Relaxed structures: amorphous Nb0.6Al0.4O2.1 on 4H-SiC

The learned potential PET-MAD made the insulator by melting and quenching. DFT then relaxed each cell, the stacks only partly.

A periodic stack with two interfaces, and hydrogen caps where the channel is cut (Al13C120H24Nb19O79Si120), relaxed in r2SCAN:
375
Lattice="9.2284 5.328 0 -9.2284 5.328 0 0 0 46.2187" pbc="T T T"
Si -0.002 5.337 0.023
Si 3.08 5.324 0.047
Si 6.136 5.335 0.024
Si -1.581 7.964 0.041
Si 1.483 7.993 0.02
Si 4.614 7.982 0.037
Si -0.034 10.629 0.022
C -3.06 1.788 0.589
C -0.002 1.757 0.595
C -4.623 4.421 0.639
C -1.546 4.441 0.627
C 1.549 4.44 0.636
C 4.613 4.425 0.631
C 7.653 4.428 0.635
C -6.153 7.096 0.567
C -3.095 7.074 0.628
C 3.055 7.115 0.605
C 1.519 9.766 0.627
C -0.028 7.104 0.652
Si -3.066 1.783 2.502
Si 0 1.773 2.492
Si 3.075 1.775 2.488
Si -7.693 4.441 2.514
Si -4.613 4.434 2.517
Si -1.542 4.438 2.502
Si 1.542 4.437 2.512
Si 4.614 4.432 2.52
Si 7.682 4.438 2.521
Si -3.078 7.094 2.515
Si -0.007 7.102 2.526
Si 3.069 7.109 2.516
C -1.538 0.888 3.142
C 1.538 0.888 3.142
C -6.152 3.552 3.142
C -3.076 3.552 3.142
C 0 3.552 3.142
C 3.076 3.552 3.142
C 6.152 3.552 3.142
C -4.614 6.216 3.142
C -1.538 6.216 3.142
C 1.538 6.216 3.142
C 4.614 6.216 3.142
C 0 8.88 3.142
Si -1.538 0.888 5.036
Si 1.538 0.888 5.036
Si -6.152 3.552 5.036
Si -3.076 3.552 5.036
Si 0 3.552 5.036
Si 3.076 3.552 5.036
Si 6.152 3.552 5.036
Si -4.614 6.216 5.036
Si -1.538 6.216 5.036
Si 1.538 6.216 5.036
Si 4.614 6.216 5.036
Si 0 8.88 5.036
C -3.076 1.776 5.666
C 0 1.776 5.666
C 3.076 1.776 5.666
C -7.69 4.44 5.666
C -4.614 4.44 5.666
C -1.538 4.44 5.666
C 1.538 4.44 5.666
C 4.614 4.44 5.666
C 7.69 4.44 5.666
C -3.076 7.104 5.666
C 0 7.104 5.666
C 3.076 7.104 5.666
Si -3.076 1.776 7.554
Si 0 1.776 7.554
Si 3.076 1.776 7.554
Si -7.69 4.44 7.554
Si -4.614 4.44 7.554
Si -1.538 4.44 7.554
Si 1.538 4.44 7.554
Si 4.614 4.44 7.554
Si 7.69 4.44 7.554
Si -3.076 7.104 7.554
Si 0 7.104 7.554
Si 3.076 7.104 7.554
C 0 0 8.178
C -4.614 2.664 8.178
C -1.538 2.664 8.178
C 1.538 2.664 8.178
C 4.614 2.664 8.178
C -6.152 5.328 8.178
C -3.076 5.328 8.178
C 0 5.328 8.178
C 3.076 5.328 8.178
C 6.152 5.328 8.178
C -1.538 7.992 8.178
C 1.538 7.992 8.178
Si 0 0 10.071
Si -4.614 2.664 10.071
Si -1.538 2.664 10.071
Si 1.538 2.664 10.071
Si 4.614 2.664 10.071
Si -6.152 5.328 10.071
Si -3.076 5.328 10.071
Si 0 5.328 10.071
Si 3.076 5.328 10.071
Si 6.152 5.328 10.071
Si -1.538 7.992 10.071
Si 1.538 7.992 10.071
C -3.076 1.776 10.702
C 0 1.776 10.702
C 3.076 1.776 10.702
C -7.69 4.44 10.702
C -4.614 4.44 10.702
C -1.538 4.44 10.702
C 1.538 4.44 10.702
C 4.614 4.44 10.702
C 7.69 4.44 10.702
C -3.076 7.104 10.702
C 0 7.104 10.702
C 3.076 7.104 10.702
H -3.076 1.776 11.772
H 0 1.776 11.772
H 3.076 1.776 11.772
H -7.69 4.44 11.772
H -4.614 4.44 11.772
H -1.538 4.44 11.772
H 1.538 4.44 11.772
H 4.614 4.44 11.772
H 7.69 4.44 11.772
H -3.076 7.104 11.772
H 0 7.104 11.772
H 3.076 7.104 11.772
H -3.076 1.776 15.632
H 0 1.776 15.632
H 3.076 1.776 15.632
H -7.69 4.44 15.632
H -4.614 4.44 15.632
H -1.538 4.44 15.632
H 1.538 4.44 15.632
H 4.614 4.44 15.632
H 7.69 4.44 15.632
H -3.076 7.104 15.632
H 0 7.104 15.632
H 3.076 7.104 15.632
C -3.076 1.776 16.702
C 0 1.776 16.702
C 3.076 1.776 16.702
C -7.69 4.44 16.702
C -4.614 4.44 16.702
C -1.538 4.44 16.702
C 1.538 4.44 16.702
C 4.614 4.44 16.702
C 7.69 4.44 16.702
C -3.076 7.104 16.702
C 0 7.104 16.702
C 3.076 7.104 16.702
Si 0 0 17.333
Si -4.614 2.664 17.333
Si -1.538 2.664 17.333
Si 1.538 2.664 17.333
Si 4.614 2.664 17.333
Si -6.152 5.328 17.333
Si -3.076 5.328 17.333
Si 0 5.328 17.333
Si 3.076 5.328 17.333
Si 6.152 5.328 17.333
Si -1.538 7.992 17.333
Si 1.538 7.992 17.333
C 0 0 19.227
C -4.614 2.664 19.227
C -1.538 2.664 19.227
C 1.538 2.664 19.227
C 4.614 2.664 19.227
C -6.152 5.328 19.227
C -3.076 5.328 19.227
C 0 5.328 19.227
C 3.076 5.328 19.227
C 6.152 5.328 19.227
C -1.538 7.992 19.227
C 1.538 7.992 19.227
Si -3.076 1.776 19.85
Si 0 1.776 19.85
Si 3.076 1.776 19.85
Si -7.69 4.44 19.85
Si -4.614 4.44 19.85
Si -1.538 4.44 19.85
Si 1.538 4.44 19.85
Si 4.614 4.44 19.85
Si 7.69 4.44 19.85
Si -3.076 7.104 19.85
Si 0 7.104 19.85
Si 3.076 7.104 19.85
C -3.076 1.776 21.738
C 0 1.776 21.738
C 3.076 1.776 21.738
C -7.69 4.44 21.738
C -4.614 4.44 21.738
C -1.538 4.44 21.738
C 1.538 4.44 21.738
C 4.614 4.44 21.738
C 7.69 4.44 21.738
C -3.076 7.104 21.738
C 0 7.104 21.738
C 3.076 7.104 21.738
Si -1.538 0.888 22.369
Si 1.538 0.888 22.369
Si -6.152 3.552 22.369
Si -3.076 3.552 22.369
Si 0 3.552 22.369
Si 3.076 3.552 22.369
Si 6.152 3.552 22.369
Si -4.614 6.216 22.369
Si -1.538 6.216 22.369
Si 1.538 6.216 22.369
Si 4.614 6.216 22.369
Si 0 8.88 22.369
C -1.538 0.888 24.262
C 1.538 0.888 24.262
C -6.152 3.552 24.262
C -3.076 3.552 24.262
C 0 3.552 24.262
C 3.076 3.552 24.262
C 6.152 3.552 24.262
C -4.614 6.216 24.262
C -1.538 6.216 24.262
C 1.538 6.216 24.262
C 4.614 6.216 24.262
C 0 8.88 24.262
Si -0.002 1.779 24.887
Si -7.692 4.444 24.899
Si -4.606 4.435 24.909
Si -1.537 4.438 24.917
Si 1.542 4.439 24.876
Si 4.61 4.44 24.871
Si -6.146 7.104 24.858
Si -3.07 7.11 24.883
Si -0.003 7.099 24.875
Si 3.08 7.101 24.911
Si 6.149 7.103 24.911
Si -1.532 9.77 24.913
C 4.606 4.441 26.728
C -6.12 7.102 26.722
C 0.002 7.087 26.749
C 0.009 1.798 26.756
C -4.588 4.437 26.834
C -1.532 4.44 26.848
C 1.556 4.435 26.757
C -7.682 4.453 26.806
C -3.053 7.129 26.769
C 3.076 7.103 26.841
C 6.144 7.099 26.807
C -1.51 9.778 26.823
Si 1.573 2.649 27.308
Si 4.632 2.684 27.335
Si -6.132 5.345 27.363
Si 0.038 5.318 27.39
Si 3.088 5.303 27.417
Si 6.137 5.306 27.413
Si -3.057 5.371 27.437
Si -1.499 7.997 27.403
Si 1.51 7.995 27.367
Si 0.019 0.052 27.462
Si -1.543 2.638 27.454
Si 4.624 7.984 27.476
O 1.753 2.634 28.958
O 4.643 2.734 29.016
O 5.943 5.158 28.991
O 0.257 5.332 29.047
O -6.092 5.543 29.002
O 1.276 7.97 28.988
O 0.068 0.261 29.063
O -1.554 2.509 29.065
O 3.109 5.128 29.079
O -3.043 5.637 29.064
O -1.428 7.854 29.076
O 4.576 7.99 29.143
Al 4.63 4.426 29.981
Al -0.589 1.513 30.119
Nb -6.223 6.878 30.323
Nb -2.884 7.092 30.334
Nb 1.359 4.25 30.366
Nb 0.358 7.318 30.505
O 0.231 2.958 30.958
O 3.085 3.511 30.981
Nb 4.243 7.7 31.004
O 6.008 3.601 31.114
O -4.57 6.578 31.137
O 2.508 7.611 31.062
O 4.992 5.888 31.207
O -1.432 6.598 31.291
O -7.47 6.059 31.402
O 1.033 5.725 31.452
O 8.115 5.818 31.49
O 0.147 8.765 31.556
O -4.587 4.097 31.825
Al 6.519 5.143 31.868
Al -8.622 4.996 32.259
O 4.31 7.367 33.184
O -7.16 4.179 33.27
Nb -5.422 4.611 33.448
O 6.397 5.41 33.679
O -5.418 6.431 33.673
O -0.034 0.213 33.845
O 3.887 4.223 34.271
O -2.093 2.535 34.355
Nb 4.097 6.081 34.458
Al -4.795 7.851 34.549
O -3.097 7.748 34.669
Nb 7.811 6.066 34.817
O -4.442 4.161 35.091
O 2.47 6.851 35.114
O -0.142 7.842 35.243
O -1.682 5.311 35.252
Al -1.755 7.059 35.443
Nb -2.638 3.8 35.584
O -0.256 1.986 36.026
O -7.192 4.667 36.029
O 5.014 6.514 36.057
Nb 1.453 8.21 36.077
O 3.641 2.183 36.177
O 7.863 4.992 36.436
O -1.931 7.306 37.225
O -2.2 3.202 37.274
Nb -6.492 6.044 37.333
Al 4.065 3.35 37.448
O 5.637 4.018 37.433
Al 4.109 6.387 37.576
O 2.724 7.504 37.596
O 3.16 4.863 37.699
Nb -0.361 2.351 37.832
O 0.406 8.428 37.816
Nb -1.794 9.047 37.768
O 1.046 1.035 38.179
O 0.621 3.83 38.214
O -5.473 4.969 38.168
O 3.549 2.296 38.713
Al 1.605 7.778 38.939
Al 1.967 4.627 38.997
O 5.076 6.461 39.042
O -1.379 1.853 39.459
O 7.223 4.429 39.557
O 1.334 6.172 39.667
O 2.263 8.839 40.084
Nb 6.492 6.138 40.162
Al 3.476 2.502 40.5
O 2.646 4.067 40.49
O -6.732 6.448 40.893
Nb -6.657 4.716 41.437
O -4.28 7.509 41.508
Nb 1.388 5.801 41.69
O 5.982 6.688 41.831
O -5.035 4.293 42.23
O 0.318 7.151 42.197
O 0.527 4.281 42.261
O 3.039 6.495 42.259
O -1.786 8.972 42.349
O 0.979 9.853 42.322
O 4.782 4.514 42.443
Nb -3.468 8.359 42.951
Nb 4.607 6.164 43.415
Nb -0.137 8.805 43.498
Al 0.09 3.69 43.894
Al -4.641 4.408 43.922
O -4.587 2.663 44.528
O -1.323 2.816 44.518
O -4.457 8.007 44.55
O 1.447 2.793 44.558
O -6.075 5.136 44.591
O -3.25 5.229 44.562
O 0.043 5.278 44.636
O 5.988 5.442 44.583
O 3.318 5.499 44.627
O -1.64 7.981 44.598
O 1.227 8.021 44.602
O -0.167 10.339 44.611
Si -1.503 2.689 46.133
Si 1.538 2.664 46.166
Si -6.169 5.303 46.202
Si -3.082 5.303 46.191
Si -4.602 7.975 46.203

A periodic stack with two interfaces, and hydrogen caps where the channel is cut (Al13C120H24Nb19O79Si120), relaxed in r2SCAN:
375
Lattice="9.2284 5.328 0 -9.2284 5.328 0 0 0 48.439" pbc="T T T"
Si -4.618 2.684 0.012
Si -1.54 2.663 0.005
Si -0.016 5.34 0
Si 3.123 5.351 0.019
Si -1.542 8.002 0.019
Si 1.525 7.987 0.034
Si -6.174 5.317 0.107
Si 6.141 5.306 0.051
C -3.085 7.087 0.539
C 0.006 1.778 0.565
C 3.06 1.771 0.638
C -1.532 4.437 0.62
C 4.613 4.416 0.648
C 1.545 4.46 0.567
C -0.011 7.106 0.641
C 3.071 7.124 0.627
C 6.146 7.099 0.625
C 1.495 9.763 0.619
C -4.62 4.446 0.652
C 7.678 4.436 0.655
Si 0.003 1.775 2.489
Si 3.074 1.778 2.514
Si -4.61 4.442 2.524
Si -1.536 4.44 2.508
Si 1.539 4.442 2.491
Si 4.614 4.431 2.52
Si 7.689 4.439 2.528
Si -3.08 7.098 2.481
Si -0.002 7.103 2.526
Si 3.076 7.109 2.52
Si 6.151 7.102 2.515
Si 1.524 9.766 2.52
C -1.538 0.888 3.142
C 1.538 0.888 3.142
C -6.152 3.552 3.142
C -3.076 3.552 3.142
C 0 3.552 3.142
C 3.076 3.552 3.142
C 6.152 3.552 3.142
C -4.614 6.216 3.142
C -1.538 6.216 3.142
C 1.538 6.216 3.142
C 4.614 6.216 3.142
C 0 8.88 3.142
Si -1.538 0.888 5.036
Si 1.538 0.888 5.036
Si -6.152 3.552 5.036
Si -3.076 3.552 5.036
Si 0 3.552 5.036
Si 3.076 3.552 5.036
Si 6.152 3.552 5.036
Si -4.614 6.216 5.036
Si -1.538 6.216 5.036
Si 1.538 6.216 5.036
Si 4.614 6.216 5.036
Si 0 8.88 5.036
C -3.076 1.776 5.666
C 0 1.776 5.666
C 3.076 1.776 5.666
C -7.69 4.44 5.666
C -4.614 4.44 5.666
C -1.538 4.44 5.666
C 1.538 4.44 5.666
C 4.614 4.44 5.666
C 7.69 4.44 5.666
C -3.076 7.104 5.666
C 0 7.104 5.666
C 3.076 7.104 5.666
Si -3.076 1.776 7.554
Si 0 1.776 7.554
Si 3.076 1.776 7.554
Si -7.69 4.44 7.554
Si -4.614 4.44 7.554
Si -1.538 4.44 7.554
Si 1.538 4.44 7.554
Si 4.614 4.44 7.554
Si 7.69 4.44 7.554
Si -3.076 7.104 7.554
Si 0 7.104 7.554
Si 3.076 7.104 7.554
C 0 0 8.178
C -4.614 2.664 8.178
C -1.538 2.664 8.178
C 1.538 2.664 8.178
C 4.614 2.664 8.178
C -6.152 5.328 8.178
C -3.076 5.328 8.178
C 0 5.328 8.178
C 3.076 5.328 8.178
C 6.152 5.328 8.178
C -1.538 7.992 8.178
C 1.538 7.992 8.178
Si 0 0 10.071
Si -4.614 2.664 10.071
Si -1.538 2.664 10.071
Si 1.538 2.664 10.071
Si 4.614 2.664 10.071
Si -6.152 5.328 10.071
Si -3.076 5.328 10.071
Si 0 5.328 10.071
Si 3.076 5.328 10.071
Si 6.152 5.328 10.071
Si -1.538 7.992 10.071
Si 1.538 7.992 10.071
C -3.076 1.776 10.702
C 0 1.776 10.702
C 3.076 1.776 10.702
C -7.69 4.44 10.702
C -4.614 4.44 10.702
C -1.538 4.44 10.702
C 1.538 4.44 10.702
C 4.614 4.44 10.702
C 7.69 4.44 10.702
C -3.076 7.104 10.702
C 0 7.104 10.702
C 3.076 7.104 10.702
H -3.076 1.776 11.772
H 0 1.776 11.772
H 3.076 1.776 11.772
H -7.69 4.44 11.772
H -4.614 4.44 11.772
H -1.538 4.44 11.772
H 1.538 4.44 11.772
H 4.614 4.44 11.772
H 7.69 4.44 11.772
H -3.076 7.104 11.772
H 0 7.104 11.772
H 3.076 7.104 11.772
H -3.076 1.776 15.632
H 0 1.776 15.632
H 3.076 1.776 15.632
H -7.69 4.44 15.632
H -4.614 4.44 15.632
H -1.538 4.44 15.632
H 1.538 4.44 15.632
H 4.614 4.44 15.632
H 7.69 4.44 15.632
H -3.076 7.104 15.632
H 0 7.104 15.632
H 3.076 7.104 15.632
C -3.076 1.776 16.702
C 0 1.776 16.702
C 3.076 1.776 16.702
C -7.69 4.44 16.702
C -4.614 4.44 16.702
C -1.538 4.44 16.702
C 1.538 4.44 16.702
C 4.614 4.44 16.702
C 7.69 4.44 16.702
C -3.076 7.104 16.702
C 0 7.104 16.702
C 3.076 7.104 16.702
Si 0 0 17.333
Si -4.614 2.664 17.333
Si -1.538 2.664 17.333
Si 1.538 2.664 17.333
Si 4.614 2.664 17.333
Si -6.152 5.328 17.333
Si -3.076 5.328 17.333
Si 0 5.328 17.333
Si 3.076 5.328 17.333
Si 6.152 5.328 17.333
Si -1.538 7.992 17.333
Si 1.538 7.992 17.333
C 0 0 19.227
C -4.614 2.664 19.227
C -1.538 2.664 19.227
C 1.538 2.664 19.227
C 4.614 2.664 19.227
C -6.152 5.328 19.227
C -3.076 5.328 19.227
C 0 5.328 19.227
C 3.076 5.328 19.227
C 6.152 5.328 19.227
C -1.538 7.992 19.227
C 1.538 7.992 19.227
Si -3.076 1.776 19.85
Si 0 1.776 19.85
Si 3.076 1.776 19.85
Si -7.69 4.44 19.85
Si -4.614 4.44 19.85
Si -1.538 4.44 19.85
Si 1.538 4.44 19.85
Si 4.614 4.44 19.85
Si 7.69 4.44 19.85
Si -3.076 7.104 19.85
Si 0 7.104 19.85
Si 3.076 7.104 19.85
C -3.076 1.776 21.738
C 0 1.776 21.738
C 3.076 1.776 21.738
C -7.69 4.44 21.738
C -4.614 4.44 21.738
C -1.538 4.44 21.738
C 1.538 4.44 21.738
C 4.614 4.44 21.738
C 7.69 4.44 21.738
C -3.076 7.104 21.738
C 0 7.104 21.738
C 3.076 7.104 21.738
Si -1.538 0.888 22.369
Si 1.538 0.888 22.369
Si -6.152 3.552 22.369
Si -3.076 3.552 22.369
Si 0 3.552 22.369
Si 3.076 3.552 22.369
Si 6.152 3.552 22.369
Si -4.614 6.216 22.369
Si -1.538 6.216 22.369
Si 1.538 6.216 22.369
Si 4.614 6.216 22.369
Si 0 8.88 22.369
C -1.538 0.888 24.262
C 1.538 0.888 24.262
C -6.152 3.552 24.262
C -3.076 3.552 24.262
C 0 3.552 24.262
C 3.076 3.552 24.262
C 6.152 3.552 24.262
C -4.614 6.216 24.262
C -1.538 6.216 24.262
C 1.538 6.216 24.262
C 4.614 6.216 24.262
C 0 8.88 24.262
Si 0 1.779 24.875
Si 3.074 1.782 24.892
Si -4.608 4.441 24.875
Si -1.536 4.446 24.931
Si 1.536 4.439 24.915
Si 4.612 4.435 24.886
Si -3.073 7.1 24.905
Si 0.002 7.102 24.917
Si 3.072 7.098 24.901
Si 6.157 7.097 24.88
Si -1.537 9.768 24.896
Si 1.536 9.768 24.872
C -0.001 1.786 26.736
C -7.69 4.448 26.746
C -4.601 4.436 26.749
C 3.077 1.784 26.793
C 1.537 4.438 26.81
C 4.615 4.423 26.758
C -3.07 7.095 26.814
C 0.008 7.107 26.818
C 3.075 7.095 26.808
C 6.162 7.087 26.751
C -1.529 9.769 26.798
C -1.532 4.456 26.872
Si 0.001 0.025 27.32
Si -4.59 2.651 27.326
Si -6.133 5.326 27.337
Si -1.544 2.65 27.403
Si 1.524 2.665 27.442
Si 3.079 5.306 27.43
Si 6.149 5.318 27.41
Si -4.613 7.984 27.377
Si 1.543 8.004 27.421
Si -3.095 5.321 27.451
Si 0.039 5.346 27.516
Si -1.527 7.996 27.455
O 0.163 0.132 29.034
O -1.472 2.516 29.017
O -4.425 2.688 28.953
O 3.2 5.196 29.047
O 6.032 5.207 29.021
O -6.163 5.262 28.977
O 1.563 8.238 29.047
O 1.376 2.558 29.061
O 4.633 2.688 29.098
O -3.322 5.349 29.127
O 0.176 5.43 29.131
O -1.588 8.002 29.062
Al -7.625 4.56 29.61
Al -0.061 1.835 29.739
Al 4.625 4.478 29.725
Al -3.981 6.652 30.167
Nb -4.262 3.634 30.545
Al 0.522 5.818 30.768
Al -1.477 8.214 30.765
O -4.784 5.396 31.219
O 0.105 7.505 31.219
O -7.507 4.593 31.357
O -3.018 7.521 31.351
O 3.571 8.164 31.387
O -0.222 1.875 31.49
O 4.72 4.406 31.453
O -1.366 9.793 31.538
O -2.824 3.268 31.629
O -0.427 4.717 31.763
O 2.019 6.045 31.845
Al 1.767 8.085 31.775
O 3.312 2.08 32.083
Al -6.278 5.668 32.228
Nb -1.03 3.183 32.542
Nb 4.639 3.152 32.809
Nb 7.623 5.022 33.26
O -2.154 1.524 33.521
O 1.774 7.95 33.55
Nb 2.57 5.984 33.683
O 6.233 4.006 33.837
O 3.369 4.272 33.776
O -6.521 5.255 33.849
O -3.916 6.846 33.968
O 0.197 3.201 34.05
O -0.105 9.953 34.231
O -2.102 3.999 34.284
O 4.147 6.841 34.264
Al 1.588 9.46 34.469
Nb -3.469 2.488 34.813
O 1.16 5.639 34.916
Nb -0.278 4.473 35.401
Nb -3.473 5.781 35.388
O -4.351 4.106 35.462
O -1.604 5.801 35.914
O 1.747 9.175 36.225
O -2.916 1.799 36.272
O -4.254 6.599 36.831
O 0.277 3.703 36.943
Nb 1.818 9.439 38.012
O 2.723 2.599 38.277
Al -5.245 6.788 38.28
Al 1.173 3.302 38.477
O -5.997 5.149 38.503
O 0.311 10.344 38.558
O 1.66 7.796 38.992
O 1.245 4.959 39.229
O 0.125 2.396 39.519
O -3.979 6.944 39.605
Al -0.157 0.796 39.8
Nb 0.97 6.469 40.148
O -0.91 6.497 40.332
Nb -2.795 6.6 40.928
O -2.755 4.628 41.03
O 8.553 5.271 41.189
O 2.235 6.275 41.541
O -2.222 8.265 41.838
O 0.695 8.23 41.928
O -5.295 3.327 42.228
O -3.875 6.218 42.533
Nb -0.759 9.24 42.488
Nb -3.705 4.344 42.641
Nb 2.497 7.526 42.992
O -2.356 3.904 43.849
O 8.445 5.185 43.966
O 3.641 6.632 44.055
O 1.881 9.084 44.123
O 1.116 6.473 44.205
O -0.878 8.138 44.436
O -6.448 6.712 44.55
O 3.434 4.112 44.639
O 6.012 4.302 44.602
O -4.635 4.428 44.586
O 5.899 6.953 44.885
Nb -6.31 4.996 45.086
Nb 4.567 5.396 45.325
Nb -1.576 9.732 45.52
Al 3.032 2.762 45.683
Nb -3.035 3.289 45.655
Nb 0.224 7.029 45.661
O -4.559 2.74 46.819
O -1.644 2.697 46.796
O 1.659 2.727 46.756
O 4.43 2.66 46.766
O -3.069 4.999 46.77
O 6.176 5.182 46.839
O 8.967 5.222 46.759
O -0.077 5.525 46.769
O 3.388 5.494 46.849
O 1.441 7.932 46.789
O -1.394 8.074 46.79
O -6.27 5.201 46.907
Si 4.579 2.646 48.381
Si 1.553 2.674 48.365
Si -3.082 5.284 48.375
Si 9.179 5.325 48.399
